Relaxed crystal structures

GeIr2O7 (P2/m), relaxed in r2SCAN+rVV10:
{"group": "P2/m", "cell": {"a": 4.307, "b": 3.021, "c": 8.044, "beta": 103.81}, "sites": [["Ge", "1a", 0, 0, 0], ["Ir", "2n", 0.3612, 0.5, 0.7024], ["O", "1h", 0.5, 0.5, 0.5], ["O", "2m", 0.0831, 0, 0.6323], ["O", "2m", 0.3626, 0, 0.1868], ["O", "2n", 0.1744, 0.5, 0.9068]]}

GeIr2O7 (C2/c), relaxed in r2SCAN+rVV10:
{"group": "C2/c", "cell": {"a": 16.8, "b": 4.59, "c": 5.241, "beta": 94.15}, "sites": [["Ge", "4c", 0.25, 0.25, 0], ["Ir", "8f", 0.1003, 0.2612, 0.2833], ["O", "4e", 0, 0.0585, 0.25], ["O", "8f", 0.063, 0.5703, 0.0803], ["O", "8f", 0.1466, 0.0796, 0.9835], ["O", "8f", 0.2115, 0.5658, 0.7867]]}

GeIr2O7 (P21/c), relaxed in r2SCAN+rVV10:
{"group": "P2_1/c", "cell": {"a": 17.346, "b": 4.479, "c": 5.367, "beta": 92.16}, "sites": [["Ge", "4e", 0.0681, 0.0047, 0.8584], ["Ir", "4e", 0.2124, 0.0022, 0.5624], ["Ir", "4e", 0.3669, 0.0023, 0.2595], ["O", "4e", 0.0276, 0.6953, 0.6367], ["O", "4e", 0.11, 0.2977, 0.0862], ["O", "4e", 0.1655, 0.6846, 0.3552], ["O", "4e", 0.2588, 0.3093, 0.7688], ["O", "4e", 0.3155, 0.6983, 0.0365], ["O", "4e", 0.4047, 0.3017, 0.4745], ["O", "4e", 0.4513, 0.7803, 0.2773]]}

GeIr2O7 (Pnma), relaxed in r2SCAN+rVV10:
{"group": "Pnma", "cell": {"a": 5.266, "b": 17.775, "c": 4.705}, "sites": [["Ge", "4c", 0.0947, 0.25, 0.0452], ["Ir", "8d", 0.1669, 0.0726, 0.0113], ["O", "8d", 0.8526, 0.0325, 0.8262], ["O", "8d", 0.9709, 0.1059, 0.3171], ["O", "8d", 0.1436, 0.1699, 0.8313], ["O", "4c", 0.7768, 0.25, 0.1474]]}

GeIr2O7 (Pnna), relaxed in r2SCAN+rVV10:
{"group": "Pnna", "cell": {"a": 5.331, "b": 16.727, "c": 4.517}, "sites": [["Ge", "4d", 0.9367, 0.25, 0.25], ["Ir", "8e", 0.2575, 0.1, 0.2639], ["O", "4c", 0.25, 0, 0.0489], ["O", "8e", 0.0527, 0.061, 0.5614], ["O", "8e", 0.9646, 0.1489, 0.0621], ["O", "8e", 0.7098, 0.2073, 0.5197]]}

GeIr2O7 (P21/c), relaxed in r2SCAN+rVV10:
{"group": "P2_1/c", "cell": {"a": 16.798, "b": 4.599, "c": 5.231, "beta": 94.02}, "sites": [["Ir", "2a", 0, 0, 0], ["Ir", "2d", 0.5, 0, 0.5], ["Ir", "4e", 0.2026, 0.0131, 0.0797], ["Ge", "4e", 0.352, -0.002, 0.795], ["O", "4e", 0.0355, 0.3281, 0.1981], ["O", "4e", 0.1023, 0.8179, 0.0419], ["O", "4e", 0.1651, 0.3215, 0.8788], ["O", "4e", 0.2489, 0.8284, 0.7797], ["O", "4e", 0.314, 0.3152, 0.5816], ["O", "4e", 0.3922, 0.6883, 1.0125], ["O", "4e", 0.4547, 0.1716, 0.8051]]}

GeIr2O7 (P21/c), relaxed in r2SCAN+rVV10:
{"group": "P2_1/c", "cell": {"a": 16.803, "b": 4.587, "c": 5.246, "beta": 93.96}, "sites": [["Ir", "4e", 0.0788, 0.0093, 0.8524], ["Ir", "4e", 0.2796, 0.0116, 0.9195], ["Ge", "4e", 0.4298, 0.0019, 0.6385], ["O", "4e", 0.0337, 0.8284, 0.1551], ["O", "4e", 0.1153, 0.3231, 0.0534], ["O", "4e", 0.1791, 0.81, 0.8876], ["O", "4e", 0.2418, 0.3187, 0.7157], ["O", "4e", 0.3268, 0.828, 0.6213], ["O", "4e", 0.3901, 0.3152, 0.4225], ["O", "4e", 0.4694, 0.6812, 0.8513]]}

GeIr2O7 (C2221), relaxed in r2SCAN+rVV10:
{"group": "C222_1", "cell": {"a": 4.451, "b": 85.033, "c": 4.451}, "sites": [["Ge", "4b", 0, 0.1913, 0.25], ["Ge", "4b", 0, 0.2248, 0.25], ["Ge", "4b", 0, 0.2583, 0.25], ["Ge", "4b", 0, 0.2918, 0.25], ["Ir", "4b", 0, 0.042, 0.25], ["Ir", "4b", 0, 0.0804, 0.25], ["Ir", "4b", 0, 0.1176, 0.25], ["Ir", "4b", 0, 0.155, 0.25], ["Ir", "4b", 0, 0.3268, 0.25], ["Ir", "4b", 0, 0.3638, 0.25], ["Ir", "4b", 0, 0.4011, 0.25], ["Ir", "4b", 0, 0.4384, 0.25], ["O", "8c", 0.1891, 0.1738, 0.0609], ["O", "8c", 0.1902, 0.0622, 0.0601], ["O", "8c", 0.1904, 0.1362, 0.0596], ["O", "8c", 0.191, 0.099, 0.0591], ["O", "8c", 0.1907, 0.3824, 0.0593], ["O", "8c", 0.1914, 0.4197, 0.0587], ["O", "8c", 0.192, 0.3452, 0.0581], ["O", "8c", 0.1934, 0.2416, 0.0566], ["O", "8c", 0.1935, 0.2751, 0.0565], ["O", "8c", 0.1936, 0.208, 0.0564], ["O", "8c", 0.1967, 0.3084, 0.0533], ["O", "8c", 0.204, 0.4553, 0.0464], ["O", "8c", 0.2197, 0.0298, 0.0305], ["O", "8c", 0.2379, 0.493, 0.0128]]}

GeIr2O7 (P42/mnm), relaxed in r2SCAN+rVV10:
{"group": "P4_2/mnm", "cell": {"a": 4.466, "c": 21.154}, "sites": [["Ir", "4e", 0, 0, 0.429], ["Ir", "4e", 0, 0, 0.1429], ["Ge", "4e", 0, 0, 0.2838], ["O", "4f", 0.3101, 0.3101, 0], ["O", "8j", 0.2886, 0.2886, 0.4213], ["O", "8j", 0.3107, 0.3107, 0.1477], ["O", "8j", 0.3042, 0.3042, 0.2829]]}

GeIr2O7 (C2221), relaxed in r2SCAN+rVV10:
{"group": "C222_1", "cell": {"a": 4.573, "b": 20.317, "c": 4.362}, "sites": [["Ir", "4b", 0, 0.0653, 0.25], ["Ge", "4b", 0, 0.2154, 0.25], ["Ir", "4b", 0, 0.3618, 0.25], ["O", "4a", 0.1859, 0, 0], ["O", "8c", 0.1704, 0.1437, 0.0395], ["O", "8c", 0.18, 0.2842, 0.0356], ["O", "8c", 0.1893, 0.4293, 0.024]]}

GeIr2O7 (P21/c), relaxed in r2SCAN+rVV10:
{"group": "P2_1/c", "cell": {"a": 9.532, "b": 4.449, "c": 10.035, "beta": 98.92}, "sites": [["Ir", "4e", 0.1363, 0.0023, 0.2761], ["Ir", "4e", 0.2842, 0.013, 0.5681], ["Ge", "4e", 0.4324, -0.0007, 0.8573], ["O", "4e", 0.8566, 0.3018, 0.0546], ["O", "4e", 0.0075, 0.2761, 0.3288], ["O", "4e", 0.162, 0.296, 0.6138], ["O", "4e", 0.2987, 0.2924, 0.8937], ["O", "4e", 0.4448, 0.2982, 0.1929], ["O", "4e", 0.5777, 0.304, 0.4757], ["O", "4e", 0.7176, 0.3034, 0.7592]]}

GeIr2O7 (P-421m), relaxed in r2SCAN+rVV10:
{"group": "P-42_1m", "cell": {"a": 4.461, "c": 42.323}, "sites": [["Ge", "2c", 0, 0.5, 0.0168], ["Ge", "2c", 0, 0.5, 0.9496], ["Ge", "2c", 0, 0.5, 0.084], ["Ge", "2c", 0, 0.5, 0.8823], ["Ir", "2c", 0, 0.5, 0.1545], ["Ir", "2c", 0, 0.5, 0.8097], ["Ir", "2c", 0, 0.5, 0.7388], ["Ir", "2c", 0, 0.5, 0.2978], ["Ir", "2c", 0, 0.5, 0.6633], ["Ir", "2c", 0, 0.5, 0.3733], ["Ir", "2c", 0, 0.5, 0.444], ["Ir", "2c", 0, 0.5, 0.5194], ["O", "4e", 0.3068, 0.8068, 0.0168], ["O", "4e", 0.3068, 0.8068, 0.9496], ["O", "4e", 0.3066, 0.8066, 0.0841], ["O", "4e", 0.3043, 0.8043, 0.8826], ["O", "4e", 0.3108, 0.8108, 0.152], ["O", "4e", 0.2895, 0.7895, 0.8133], ["O", "4e", 0.3101, 0.8101, 0.226], ["O", "4e", 0.2907, 0.7907, 0.7348], ["O", "4e", 0.3085, 0.8085, 0.2997], ["O", "4e", 0.3087, 0.8087, 0.6652], ["O", "4e", 0.2909, 0.7909, 0.3693], ["O", "4e", 0.31, 0.81, 0.5914], ["O", "4e", 0.291, 0.791, 0.448], ["O", "4e", 0.3087, 0.8087, 0.5175]]}

IrO3 (P42/mnm), relaxed in r2SCAN+rVV10:
{"group": "P4_2/mnm", "cell": {"a": 4.605, "c": 8.6}, "sites": [["Ir", "4e", 0, 0, 0.3251], ["O", "4f", 0.3183, 0.3183, 0], ["O", "8j", 0.289, 0.289, 0.3259]]}

GeIr2O7 (P21/c), relaxed in r2SCAN+rVV10:
{"group": "P2_1/c", "cell": {"a": 35.228, "b": 4.462, "c": 5.387, "beta": 89.06}, "sites": [["Ge", "4e", 0.0337, -0.0011, 0.8488], ["Ge", "4e", 0.101, 0.004, 0.5445], ["Ir", "4e", 0.1721, 0.0019, 0.2238], ["Ir", "4e", 0.2457, -0.0008, 0.8795], ["Ir", "4e", 0.3195, 0.0003, 0.5393], ["Ir", "4e", 0.3957, 0.0029, 0.2135], ["O", "4e", 0.0132, 0.6931, 0.6338], ["O", "4e", 0.054, 0.3059, 0.0641], ["O", "4e", 0.0808, 0.6945, 0.3296], ["O", "4e", 0.1216, 0.2988, 0.765], ["O", "4e", 0.1489, 0.6843, 0.0241], ["O", "4e", 0.1949, 0.3114, 0.4236], ["O", "4e", 0.2228, 0.6911, 0.6772], ["O", "4e", 0.2688, 0.3083, 0.0825], ["O", "4e", 0.2964, 0.692, 0.3359], ["O", "4e", 0.3427, 0.3062, 0.7419], ["O", "4e", 0.37, 0.7008, -0.0028], ["O", "4e", 0.4148, 0.2987, 0.4239], ["O", "4e", 0.4368, 0.7758, 0.2136], ["O", "4e", 0.4934, 0.1228, 0.4873]]}

GeIr2O7 (C2/c), relaxed in r2SCAN:
{"group": "C2/c", "cell": {"a": 16.846, "b": 4.602, "c": 5.264, "beta": 94.02}, "sites": [["Ge", "4c", 0.25, 0.25, 0], ["Ir", "8f", 0.1005, 0.2617, 0.2825], ["O", "4e", 0, 0.0606, 0.25], ["O", "8f", 0.0635, 0.5685, 0.0782], ["O", "8f", 0.1468, 0.0783, 0.9843], ["O", "8f", 0.2114, 0.5653, 0.7853]]}

GeIr2O7 (C2221), relaxed in r2SCAN:
{"group": "C222_1", "cell": {"a": 4.466, "b": 85.85, "c": 4.467}, "sites": [["Ge", "4b", 0, 0.1918, 0.25], ["Ge", "4b", 0, 0.2251, 0.25], ["Ge", "4b", 0, 0.2583, 0.25], ["Ge", "4b", 0, 0.2914, 0.25], ["Ir", "4b", 0, 0.0439, 0.25], ["Ir", "4b", 0, 0.0819, 0.25], ["Ir", "4b", 0, 0.1188, 0.25], ["Ir", "4b", 0, 0.1559, 0.25], ["Ir", "4b", 0, 0.3261, 0.25], ["Ir", "4b", 0, 0.3628, 0.25], ["Ir", "4b", 0, 0.3997, 0.25], ["Ir", "4b", 0, 0.4367, 0.25], ["O", "8c", 0.1892, 0.1744, 0.0608], ["O", "8c", 0.1903, 0.0639, 0.0598], ["O", "8c", 0.1905, 0.1373, 0.0595], ["O", "8c", 0.1911, 0.1004, 0.0589], ["O", "8c", 0.1909, 0.3812, 0.0591], ["O", "8c", 0.1916, 0.4182, 0.0585], ["O", "8c", 0.1921, 0.3443, 0.0579], ["O", "8c", 0.193, 0.2417, 0.0571], ["O", "8c", 0.1931, 0.2748, 0.057], ["O", "8c", 0.1932, 0.2084, 0.0569], ["O", "8c", 0.1964, 0.3079, 0.0537], ["O", "8c", 0.2046, 0.4534, 0.0456], ["O", "8c", 0.219, 0.0318, 0.0314], ["O", "8c", 0.247, 0.493, 0.0089]]}

GeIr2O7 (P21/c), relaxed in r2SCAN+rVV10:
{"group": "P2_1/c", "cell": {"a": 33.587, "b": 4.587, "c": 5.251, "beta": 93.81}, "sites": [["Ge", "4e", 0.0353, -0.0002, 0.3643], ["Ge", "4e", 0.1057, 0.0018, 0.0898], ["Ir", "4e", 0.1808, 0.0117, 0.808], ["Ir", "4e", 0.2813, 0.0094, 0.8738], ["Ir", "4e", 0.36, 0.51, 0.0774], ["Ir", "4e", 0.4606, 0.5101, 0.1483], ["O", "4e", 0.0146, 0.6817, 0.1484], ["O", "4e", 0.0557, 0.1814, 0.0797], ["O", "4e", 0.0855, 0.6826, 0.8757], ["O", "4e", 0.1257, 0.1854, 0.8062], ["O", "4e", 0.1571, 0.673, 0.6057], ["O", "4e", 0.1997, 0.1817, 0.5119], ["O", "4e", 0.2311, 0.6899, 0.339], ["O", "4e", 0.263, 0.1768, 0.1731], ["O", "4e", 0.3039, 0.6718, 0.071], ["O", "4e", 0.3375, 0.1719, 0.8802], ["O", "4e", 0.3784, 0.6771, 0.7785], ["O", "4e", 0.4103, 0.1871, 0.6127], ["O", "4e", 0.4422, 0.6772, 0.447], ["O", "4e", 0.4832, 0.1722, 0.3458]]}
